Relaxed structures from a DFT study of these cases:
- an O vacancy with added F near the interface of amorphous HfO2 on amorphous InGaZnO4
- an O vacancy near the interface of amorphous HfO2 on amorphous InGaZnO4

They can include metastable forms and reference structures, such as a clean host or a free molecule. Learned potentials proposed many of the starting structures, and made any amorphous part.

A periodic cell (Ga20Hf40In20O159Zn20, charge +2), relaxed in r2SCAN:
259
Lattice="11 0 0 0 11 0 0 0 26.3517" pbc="T T T"
O 7.868 1.03 0.028
O 6.073 8.39 0.099
In 1.731 9.306 0.26
O 5.179 0.077 0.455
O 4.411 5.694 0.457
Ga 0.892 4.34 0.725
O 3.457 8.265 0.678
In 9.503 2.184 0.878
O 10.389 5.6 0.917
Zn 5.241 2.018 0.99
O 0.222 7.97 1.128
O 7.631 9.788 1.529
Zn 6.999 7.534 1.617
O 7.199 5.455 1.701
In 4.844 9.583 1.834
In 1.895 1.058 1.922
In 9.707 9.591 1.862
O 0.754 10.31 1.855
O 0.786 2.865 2.001
O 1.859 5.382 1.99
Zn 7.273 0.607 2.064
O 3.678 2.171 2.198
In 3.649 6.611 2.214
O 6.643 2.448 2.325
Ga 9.005 5.532 2.273
O 8.812 7.488 2.306
Ga 0.665 6.781 2.487
O 9.262 0.87 2.623
O 9.238 3.677 2.65
O 5.368 7.77 2.787
O 3.208 10.462 2.844
Zn 2.965 3.784 2.92
Zn 6.168 4.23 2.856
O 1.996 7.844 3.148
O 5.857 10.888 3.401
O 4.514 4.919 3.483
Ga 1.615 9.634 3.585
Zn 4.239 0.959 3.717
O 10.468 5.954 3.662
Zn 8.141 2.485 3.832
In 0.122 3.87 3.793
O 10.352 9.334 3.935
O 1.234 0.659 4.087
O 7.667 6.038 4.499
In 9.133 7.652 4.517
In 10.201 0.429 4.581
O 2.011 4.026 4.609
In 5.796 7.221 4.753
Ga 6.848 10.419 4.85
O 6.782 3.298 5.028
O 3.688 6.868 4.998
O 7.295 8.69 5.003
O 8.18 0.724 5.218
O 10.209 2.67 5.195
O 3.748 1.773 5.39
O 2.076 9.489 5.453
In 3.65 4.849 5.577
Ga 7.274 4.857 5.848
Zn 5.442 2.205 6.046
In 2.023 0.682 6.074
Ga 3.016 8.075 6.158
O 6.004 0.146 6.342
O 5.65 5.629 6.334
O 9.932 7.596 6.468
O 10.968 10.812 6.493
Zn 0.4 8.878 6.733
O 4.761 8.548 6.753
Ga 10.626 3.129 6.93
Ga 7.757 1.047 7.071
O 8.366 4.958 7.329
O 0.108 4.838 7.378
O 1.829 7.537 7.443
Ga 4.901 10.222 7.494
O 0.991 1.987 7.616
O 3.269 4.546 7.624
Ga 9.792 6.157 7.554
O 6.453 2.299 7.711
Zn 5.588 7.026 7.71
O 3.181 10.866 7.726
O 9.193 2.231 7.756
Zn 1.738 5.709 8.093
O 8.475 10.692 8.102
In 10.412 0.486 8.437
O 7.231 7.308 8.659
In 7.741 3.585 8.859
O 0.634 9.685 8.857
Zn 2.145 2.404 9.04
O 5.778 10.486 9.075
In 7.596 9.225 9.218
Ga 2.412 10.129 9.249
Ga 4.237 4.63 9.269
O 4.548 6.538 9.273
O 10.376 6.742 9.281
Zn 5.56 1.485 9.448
O 3.97 2.762 9.59
O 6.097 4.538 10.033
Ga 10.949 8.403 10.008
O 3.655 9.015 10.002
O 2.426 5.545 10.114
O 9.249 4.078 10.204
O 2.155 0.598 10.309
O 7.238 2.112 10.305
O 10.104 1.025 10.478
Ga 3.203 7.256 10.546
O 9.325 9.102 10.527
In 6.356 6.642 10.551
Ga 9.669 5.779 10.712
O 1.352 2.994 10.792
O 1.415 7.987 11.076
O 6.516 8.825 11.076
Ga 4.971 9.928 11.068
O 5.099 0.76 11.311
In 8.195 0.684 11.391
In 10.38 2.929 11.49
O 8.219 6.489 11.484
Zn 0.743 0.389 11.605
In 3.414 1.917 11.582
Ga 1.789 4.598 11.617
Zn 6.685 3.346 11.832
O 10.955 5.161 11.911
O 4.58 6.804 11.925
O 3.48 3.989 12.143
In 8.583 8.388 12.419
O 0.212 9.922 12.621
O 4.245 9.512 12.753
Ga 4.473 5.274 12.932
Ga 1.042 8.326 12.95
O 7.612 2.024 12.961
O 8.164 10.433 12.969
O 10.688 1.626 13.085
O 2.509 1.048 13.246
O 6.071 4.44 13.287
O 10.398 7.458 13.326
O 2.053 6.664 13.369
Zn 5.482 8.292 13.451
O 1.176 3.919 13.616
O 7.217 7.77 13.815
Zn 10.038 10.778 13.837
Hf 0.283 5.705 14.019
Zn 3.24 10.376 14.091
Hf 1.272 2.103 14.447
Hf 7.237 0.983 14.639
O 1.849 8.835 14.69
O 4.132 5.479 14.784
O 9.572 5.479 15.049
O 5.514 2.239 15.123
Zn 8.067 6.804 15.139
Hf 2.96 7.152 15.245
O 4.709 8.186 15.322
Hf 5.612 4.236 15.398
O 8.786 10.864 15.374
O 0.519 0.269 15.455
O 8.259 2.356 15.744
O 5.901 10.781 15.71
O 1.343 5.924 15.819
O 2.706 2.576 15.86
O 10.923 2.723 15.956
O 7.186 5.271 16.038
O 3.162 10.747 15.997
Hf 9.124 4.064 16.38
Hf 9.874 1.037 16.541
Hf 4.404 1.234 16.542
Hf 1.313 9.761 16.65
O 7.667 8.076 16.692
Hf 5.88 8.992 16.752
O 2.485 7.874 17.147
O 10.758 8.11 17.082
O 5.218 4.132 17.356
Hf 1.682 3.31 17.509
O 10.867 4.499 17.533
Hf 0.828 6.529 17.742
O 10.452 10.538 17.808
O 5.21 7.342 17.894
O 5.755 1.391 18.028
O 8.331 4.505 18.117
O 9.323 2.006 18.249
Hf 6.699 5.928 18.198
Hf 9.05 8.694 18.152
O 3.345 2.169 18.267
O 2.189 10.265 18.325
O 5.081 9.852 18.476
O 7.933 10.341 18.524
O 2.151 5.048 18.607
O 0.891 2.077 18.783
Hf 3.577 8.463 19.021
O 8.107 7.1 19.108
Hf 5.108 3.112 19.173
Hf 9.934 3.797 19.361
O 10.633 5.99 19.416
Hf 9.645 0.46 19.608
O 1.635 7.624 19.567
Hf 6.282 0.208 19.742
Hf 2.497 0.785 19.712
O 5.845 5.104 19.747
O 9.993 8.73 19.969
O 6.777 2.379 20.135
O 4.488 1.21 20.363
Hf 1.453 5.665 20.522
O 0.453 0.091 20.583
O 8.695 4.721 20.617
O 4.243 7.489 20.622
O 2.974 9.838 20.574
O 9.669 2.193 20.755
O 4.048 3.787 20.809
O 0.474 3.981 20.835
O 8.119 0.117 20.882
Hf 9.276 6.67 20.939
Hf 0.746 9.06 21.066
O 2.221 1.898 21.424
O 5.965 9.891 21.416
Hf 4.684 5.646 21.649
Hf 7.493 3.454 21.682
O 0.216 6.966 21.771
O 7.869 7.803 21.809
Hf 0.344 2.164 21.924
O 2.587 5.922 22.101
Hf 4.084 2.281 22.343
O 6.547 5.147 22.294
Hf 4.166 9.178 22.269
Hf 7.883 9.743 22.377
O 10.101 9.492 22.538
O 2.074 8.666 22.588
O 4.016 0.162 22.831
O 6.125 2.356 22.836
O 9.012 5.729 22.897
O 5.092 7.351 23.075
O 8.656 2.919 23.246
O 4.173 4.243 23.24
O 0.608 0.762 23.464
O 0.375 3.345 23.542
Hf 1.53 6.973 23.545
Hf 7.263 6.703 23.556
O 8.522 0.077 23.97
O 7.272 8.729 24.099
O 3.233 2.055 24.28
Hf 9.687 4.399 24.35
Hf 10.382 10.383 24.379
O 6.115 0.267 24.546
O 3.952 9.222 24.5
Hf 7.254 1.994 24.585
O 0.099 5.988 24.644
O 2.96 6.323 24.752
Hf 4.114 0.201 24.872
O 5.897 5.815 24.879
O 0.62 8.592 24.894
Hf 1.195 2.028 25.029
Hf 4.027 4.337 25.214
O 8.471 6.303 25.3
Hf 4.6 7.401 25.34
O 8.248 3.572 25.634
O 5.568 3.002 25.683
Hf 7.273 10.008 25.783
O 10.767 0.782 25.91
O 10.752 3.34 25.94
Hf 10.144 7.245 25.904
O 9.298 9.226 25.902
O 2.276 3.659 26.013
O 2.374 0.364 26.119
Zn 6.955 4.91 26.232

A periodic cell (Ga20Hf40In20O159Zn20, charge +2), relaxed in HSE06:
259
Lattice="11 0 0 0 11 0 0 0 26.3517" pbc="T T T"
O 7.871 1.052 0.03
O 6.07 8.418 0.108
In 1.723 9.322 0.263
O 4.404 5.722 0.438
O 5.18 0.09 0.462
Ga 0.898 4.341 0.726
O 3.448 8.289 0.661
In 9.505 2.177 0.87
O 10.411 5.617 0.902
Zn 5.238 2.028 0.991
O 0.205 7.989 1.132
O 7.679 9.798 1.511
Zn 6.995 7.521 1.605
O 7.21 5.45 1.685
In 4.847 9.583 1.818
In 1.901 1.058 1.926
In 9.719 9.563 1.876
O 0.757 10.315 1.867
O 0.831 2.881 2.019
O 1.867 5.397 1.979
Zn 7.278 0.604 2.066
O 3.673 2.169 2.208
Ga 9.019 5.532 2.245
In 3.647 6.621 2.183
O 6.629 2.446 2.342
O 8.803 7.473 2.319
Ga 0.667 6.785 2.474
O 9.255 0.917 2.65
O 9.262 3.689 2.629
O 5.356 7.769 2.773
O 3.222 10.463 2.828
Zn 2.967 3.793 2.922
Zn 6.174 4.24 2.851
O 2.002 7.847 3.126
O 5.878 10.864 3.405
O 4.518 4.937 3.481
O 10.48 5.95 3.646
Ga 1.655 9.635 3.578
Zn 4.259 0.951 3.708
Zn 8.162 2.484 3.809
In 0.13 3.877 3.792
O 10.302 9.327 3.94
O 1.239 0.626 4.096
O 7.663 6.013 4.505
In 9.114 7.63 4.518
In 10.209 0.41 4.585
O 2.018 4.041 4.614
In 5.793 7.184 4.723
Ga 6.857 10.39 4.859
O 6.815 3.269 5.045
O 3.698 6.88 5.011
O 7.272 8.653 5.003
O 8.202 0.67 5.246
O 10.241 2.666 5.191
O 3.768 1.716 5.406
O 2.085 9.47 5.447
In 3.641 4.877 5.575
Ga 7.273 4.837 5.855
Zn 5.471 2.167 6.047
In 2.037 0.646 6.074
Ga 3.028 8.075 6.179
O 5.654 5.624 6.321
O 6.02 0.111 6.356
O 9.929 7.547 6.46
O 10.984 10.791 6.5
Zn 0.389 8.848 6.718
O 4.757 8.529 6.794
Ga 10.652 3.1 6.928
Ga 7.78 1.007 7.083
O 0.098 4.81 7.415
O 8.349 4.94 7.35
O 1.823 7.519 7.436
Ga 4.907 10.203 7.508
O 1.011 1.961 7.613
O 3.29 4.562 7.622
Ga 9.782 6.129 7.571
O 6.488 2.265 7.718
Zn 5.613 7.008 7.717
O 3.179 10.826 7.734
O 9.222 2.203 7.758
Zn 1.746 5.689 8.083
O 8.496 10.666 8.131
In 10.426 0.461 8.438
O 7.245 7.304 8.698
In 7.769 3.541 8.865
O 0.621 9.657 8.876
Zn 2.179 2.359 9.033
O 5.791 10.452 9.082
Ga 4.236 4.619 9.291
O 4.584 6.51 9.289
O 10.323 6.721 9.309
In 7.606 9.219 9.253
Ga 2.404 10.094 9.255
Zn 5.588 1.461 9.456
O 3.995 2.753 9.575
Ga 10.937 8.374 10.021
O 3.653 8.995 10.018
O 6.129 4.517 10.081
O 2.477 5.521 10.15
O 2.145 0.567 10.304
O 7.272 2.072 10.302
O 9.224 4.055 10.257
O 10.128 1.022 10.479
In 6.378 6.633 10.558
Ga 3.224 7.239 10.559
O 9.311 9.035 10.568
O 1.441 2.984 10.81
Ga 9.656 5.757 10.752
O 1.417 7.973 11.066
O 6.526 8.801 11.086
Ga 4.984 9.912 11.064
O 5.077 0.744 11.283
In 10.47 2.93 11.448
In 8.249 0.74 11.456
Zn 0.751 0.353 11.629
In 3.412 1.887 11.569
O 8.206 6.412 11.614
Ga 1.876 4.577 11.675
Zn 6.694 3.374 11.803
O 0 5.122 11.868
O 4.6 6.802 11.927
O 3.605 3.952 12.145
In 8.587 8.409 12.48
O 0.167 9.88 12.614
O 4.29 9.53 12.758
Ga 4.511 5.29 12.945
Ga 1.025 8.288 12.932
O 7.487 2.023 12.984
O 8.162 10.447 12.987
O 10.668 1.641 13.071
O 2.474 1.018 13.218
O 6.216 4.619 13.305
O 2.055 6.621 13.326
O 10.396 7.401 13.3
Zn 5.504 8.286 13.453
O 1.262 3.902 13.566
O 7.227 7.707 13.846
Zn 10.06 10.763 13.878
Hf 0.246 5.649 13.969
Zn 7.706 5.901 14.04
Zn 3.225 10.348 14.08
Hf 1.266 2.091 14.434
O 9.445 5.062 14.61
O 1.827 8.817 14.647
Hf 7.209 0.953 14.665
O 4.096 5.443 14.767
O 5.474 2.232 15.145
Hf 2.908 7.135 15.211
O 4.653 8.145 15.276
O 0.493 0.253 15.434
O 8.774 10.86 15.392
Hf 5.532 4.203 15.478
O 5.869 10.774 15.713
O 8.239 2.32 15.772
O 1.233 5.955 15.77
O 2.691 2.555 15.857
O 10.936 2.708 15.948
O 7.184 5.196 15.919
O 3.134 10.724 15.989
Hf 9.058 4.059 16.316
Hf 9.864 1.045 16.55
Hf 4.374 1.204 16.567
Hf 5.79 8.956 16.749
Hf 1.29 9.753 16.657
O 7.502 8.046 16.926
O 2.417 7.882 17.107
O 10.706 8.131 17.1
O 5.165 4.184 17.373
Hf 1.643 3.305 17.493
O 10.809 4.533 17.468
Hf 0.777 6.543 17.723
O 10.446 10.564 17.815
O 5.074 7.358 17.902
O 5.738 1.424 18.035
O 8.291 4.588 18.063
O 9.313 2.051 18.236
Hf 6.731 6.048 18.17
Hf 8.999 8.723 18.163
O 3.326 2.184 18.264
O 2.173 10.275 18.32
O 5.056 9.883 18.47
O 2.094 5.052 18.57
O 7.963 10.425 18.567
O 0.875 2.088 18.776
Hf 3.542 8.479 19.019
Hf 5.105 3.153 19.178
O 8.103 7.128 19.191
Hf 9.897 3.841 19.328
O 10.613 5.998 19.402
O 1.622 7.624 19.547
Hf 9.619 0.5 19.612
Hf 6.271 0.24 19.748
Hf 2.481 0.804 19.718
O 5.825 5.191 19.705
O 9.982 8.754 19.975
O 6.762 2.418 20.141
O 4.477 1.24 20.363
Hf 1.433 5.682 20.501
O 0.434 0.127 20.59
O 8.669 4.742 20.589
O 4.223 7.547 20.639
O 2.941 9.87 20.576
O 9.649 2.237 20.743
O 4.066 3.815 20.805
O 0.446 4.003 20.81
O 8.106 0.16 20.915
Hf 9.268 6.681 20.945
Hf 0.718 9.089 21.07
O 2.214 1.936 21.418
O 5.965 9.911 21.412
Hf 4.69 5.681 21.627
Hf 7.501 3.478 21.689
O 0.216 6.979 21.757
O 7.889 7.825 21.841
Hf 0.33 2.195 21.909
O 2.582 5.932 22.07
Hf 4.085 2.301 22.339
O 6.542 5.172 22.28
Hf 4.158 9.194 22.255
Hf 7.872 9.766 22.384
O 10.108 9.513 22.543
O 2.065 8.678 22.58
O 4.018 0.185 22.831
O 6.127 2.384 22.843
O 8.998 5.711 22.885
O 5.094 7.368 23.063
O 4.17 4.26 23.227
O 8.655 2.928 23.253
O 0.592 0.793 23.459
O 0.367 3.36 23.54
Hf 1.539 6.982 23.519
Hf 7.262 6.717 23.552
O 8.517 0.078 23.984
O 7.251 8.746 24.102
O 3.236 2.069 24.282
Hf 9.688 4.415 24.351
Hf 10.387 10.397 24.379
O 3.961 9.239 24.481
O 6.114 0.294 24.558
Hf 7.25 2.016 24.587
O 0.103 6.008 24.619
O 2.972 6.343 24.729
Hf 4.115 0.213 24.866
O 5.899 5.842 24.875
O 0.632 8.609 24.9
Hf 1.194 2.043 25.018
Hf 4.016 4.366 25.193
O 8.49 6.318 25.281
Hf 4.604 7.427 25.327
O 8.251 3.586 25.625
O 5.567 3.046 25.698
Hf 7.288 10.025 25.777
O 10.776 0.791 25.91
Hf 10.157 7.261 25.885
O 9.306 9.226 25.877
O 10.751 3.34 25.952
O 2.269 3.682 25.994
O 2.373 0.369 26.119
Zn 6.93 4.892 26.222

A periodic cell (Ga20Hf40In20O159Zn20, charge +2), relaxed in HSE06:
259
Lattice="11 0 0 0 11 0 0 0 26.3517" pbc="T T T"
O 7.865 1.044 0.028
O 6.075 8.411 0.098
In 1.724 9.314 0.267
O 4.407 5.718 0.447
O 5.176 0.085 0.462
Ga 0.897 4.342 0.726
O 3.452 8.286 0.669
In 9.493 2.179 0.87
O 10.407 5.614 0.909
Zn 5.245 2.022 0.996
O 0.208 7.988 1.13
O 7.673 9.794 1.508
Zn 7.003 7.529 1.603
O 7.212 5.451 1.693
In 4.843 9.586 1.824
In 1.901 1.059 1.931
In 9.719 9.578 1.87
O 0.758 10.316 1.862
O 0.842 2.888 2.022
O 1.87 5.406 1.968
Zn 7.282 0.601 2.07
O 3.678 2.167 2.203
In 3.649 6.625 2.195
O 6.638 2.444 2.345
Ga 9.019 5.532 2.258
O 8.812 7.479 2.311
Ga 0.667 6.785 2.473
O 9.262 0.898 2.634
O 9.261 3.683 2.632
O 5.367 7.774 2.765
O 3.218 10.465 2.831
Zn 2.957 3.791 2.905
Zn 6.178 4.237 2.857
O 1.996 7.851 3.13
O 5.874 10.867 3.404
O 4.513 4.932 3.468
O 10.48 5.95 3.645
Ga 1.641 9.64 3.574
Zn 4.257 0.954 3.71
Zn 8.161 2.491 3.827
In 0.13 3.878 3.793
O 10.32 9.335 3.933
O 1.232 0.647 4.089
O 7.677 6.027 4.499
In 9.127 7.644 4.511
In 10.206 0.418 4.582
O 2.018 4.056 4.6
In 5.815 7.209 4.716
Ga 6.857 10.409 4.86
O 6.804 3.295 5.044
O 3.717 6.906 4.981
O 7.289 8.676 4.994
O 8.197 0.698 5.235
O 10.225 2.671 5.184
O 3.767 1.73 5.398
O 2.087 9.497 5.436
In 3.651 4.898 5.539
Ga 7.279 4.86 5.856
In 2.032 0.667 6.066
Zn 5.461 2.194 6.053
Ga 3.035 8.099 6.148
O 5.661 5.657 6.306
O 6.023 0.136 6.353
O 9.934 7.566 6.448
O 10.975 10.799 6.493
Zn 0.397 8.861 6.71
O 4.754 8.571 6.77
Ga 10.637 3.109 6.923
Ga 7.769 1.032 7.081
O 8.359 4.952 7.346
O 0.105 4.82 7.372
O 1.828 7.53 7.393
Ga 9.794 6.14 7.548
Ga 4.906 10.236 7.508
O 1 1.97 7.596
O 3.307 4.569 7.574
O 6.476 2.284 7.727
Zn 5.603 7.05 7.692
O 3.181 10.867 7.729
O 9.209 2.22 7.758
Zn 1.75 5.703 8.04
O 8.483 10.689 8.124
In 10.417 0.47 8.432
O 7.228 7.338 8.661
In 7.757 3.564 8.875
O 0.64 9.676 8.867
Zn 2.157 2.377 9.023
O 5.784 10.492 9.085
Ga 4.264 4.643 9.216
In 7.6 9.233 9.241
O 4.562 6.551 9.257
O 10.366 6.723 9.277
Ga 2.409 10.139 9.251
Zn 5.564 1.496 9.469
O 3.964 2.793 9.587
O 6.105 4.547 9.983
Ga 10.957 8.379 10
O 3.644 9.033 10.018
O 2.44 5.568 10.05
O 2.14 0.609 10.302
O 7.244 2.11 10.341
O 9.239 4.056 10.25
O 10.112 1.029 10.469
In 6.355 6.642 10.529
Ga 3.222 7.263 10.528
O 9.336 9.07 10.523
Ga 9.665 5.767 10.712
O 1.352 3.013 10.758
O 1.419 7.963 11.071
O 6.507 8.822 11.071
Ga 4.972 9.94 11.073
O 5.044 0.778 11.299
In 8.24 0.712 11.428
In 10.419 2.928 11.495
Ga 1.784 4.64 11.519
O 8.208 6.479 11.464
Zn 0.733 0.374 11.605
In 3.38 1.943 11.575
Zn 6.679 3.325 11.856
O 10.986 5.171 11.89
O 4.573 6.784 11.903
O 3.402 4.006 12.171
In 8.583 8.367 12.404
O 0.239 9.911 12.636
O 4.274 9.527 12.765
Ga 4.436 5.275 12.934
Ga 1.035 8.303 12.942
O 8.198 10.405 12.943
O 7.579 1.992 12.994
O 10.665 1.611 13.072
O 2.488 1.063 13.234
O 6.018 4.413 13.284
O 10.392 7.442 13.306
O 2.051 6.657 13.381
Zn 5.501 8.304 13.465
O 1.078 3.886 13.665
O 7.231 7.755 13.805
Zn 10.032 10.748 13.844
Hf 0.289 5.694 14.023
Zn 3.215 10.382 14.07
Hf 1.243 2.081 14.46
Hf 7.214 0.988 14.68
O 1.843 8.826 14.694
O 4.131 5.488 14.788
O 9.579 5.478 15.06
Zn 8.074 6.809 15.149
O 5.498 2.245 15.163
Hf 2.955 7.158 15.252
O 4.71 8.182 15.33
Hf 5.604 4.243 15.409
O 8.76 10.865 15.38
O 0.482 0.251 15.456
O 5.874 10.781 15.728
O 8.25 2.354 15.767
O 1.342 5.935 15.825
O 2.68 2.564 15.87
O 10.907 2.696 15.989
O 7.186 5.266 16.035
O 3.133 10.757 15.983
Hf 9.128 4.062 16.383
Hf 9.85 1.023 16.557
Hf 4.382 1.226 16.557
O 7.668 8.085 16.698
Hf 1.315 9.759 16.651
Hf 5.875 8.982 16.764
O 10.755 8.109 17.095
O 2.481 7.878 17.154
O 5.23 4.154 17.371
Hf 1.669 3.303 17.517
O 10.866 4.495 17.538
Hf 0.826 6.528 17.745
O 10.444 10.532 17.82
O 5.219 7.339 17.901
O 5.739 1.389 18.041
O 8.336 4.503 18.116
Hf 6.695 5.912 18.208
Hf 9.048 8.692 18.161
O 9.321 1.994 18.267
O 3.339 2.174 18.27
O 2.194 10.269 18.323
O 5.075 9.847 18.479
O 7.933 10.34 18.538
O 2.137 5.047 18.611
O 0.894 2.078 18.802
Hf 3.57 8.466 19.031
O 8.11 7.095 19.11
Hf 5.103 3.108 19.181
Hf 9.932 3.787 19.368
O 10.633 5.984 19.421
Hf 9.642 0.451 19.622
O 1.632 7.618 19.567
Hf 6.276 0.209 19.749
Hf 2.489 0.784 19.718
O 5.848 5.095 19.76
O 9.989 8.735 19.977
O 6.764 2.376 20.148
O 4.479 1.21 20.365
Hf 1.442 5.664 20.523
O 0.457 0.087 20.589
O 8.694 4.712 20.618
O 4.234 7.489 20.627
O 2.966 9.834 20.576
O 9.678 2.183 20.761
O 4.056 3.784 20.82
O 0.465 3.981 20.842
O 8.111 0.118 20.889
Hf 9.272 6.663 20.937
Hf 0.743 9.056 21.07
O 2.221 1.899 21.43
O 5.966 9.89 21.418
Hf 7.475 3.469 21.686
Hf 4.675 5.647 21.662
O 0.214 6.971 21.768
O 7.879 7.804 21.817
Hf 0.346 2.164 21.928
O 2.578 5.918 22.099
Hf 4.081 2.278 22.348
O 6.539 5.16 22.301
Hf 4.167 9.18 22.269
Hf 7.884 9.742 22.379
O 10.101 9.498 22.543
O 2.073 8.664 22.587
O 4.021 0.163 22.837
O 6.119 2.367 22.845
O 9.007 5.724 22.893
O 5.09 7.356 23.073
O 8.636 2.934 23.248
O 4.166 4.244 23.244
O 0.603 0.769 23.471
Hf 1.534 6.976 23.541
O 0.36 3.337 23.552
Hf 7.265 6.709 23.554
O 8.516 0.07 23.978
O 7.264 8.734 24.095
O 3.229 2.047 24.285
Hf 9.686 4.404 24.35
Hf 10.382 10.385 24.381
O 3.958 9.226 24.49
O 6.112 0.283 24.559
Hf 7.243 2.009 24.589
O 0.101 5.994 24.633
O 2.968 6.334 24.744
Hf 4.112 0.201 24.875
O 5.901 5.833 24.881
O 0.63 8.597 24.902
Hf 1.192 2.029 25.033
Hf 4.019 4.36 25.212
O 8.484 6.305 25.29
Hf 4.605 7.417 25.338
O 8.253 3.575 25.631
O 5.566 3.033 25.697
Hf 7.288 10.019 25.775
O 10.765 0.784 25.91
Hf 10.152 7.251 25.894
O 9.304 9.22 25.879
O 10.75 3.336 25.959
O 2.271 3.67 26
O 2.369 0.36 26.124
Zn 6.948 4.9 26.226
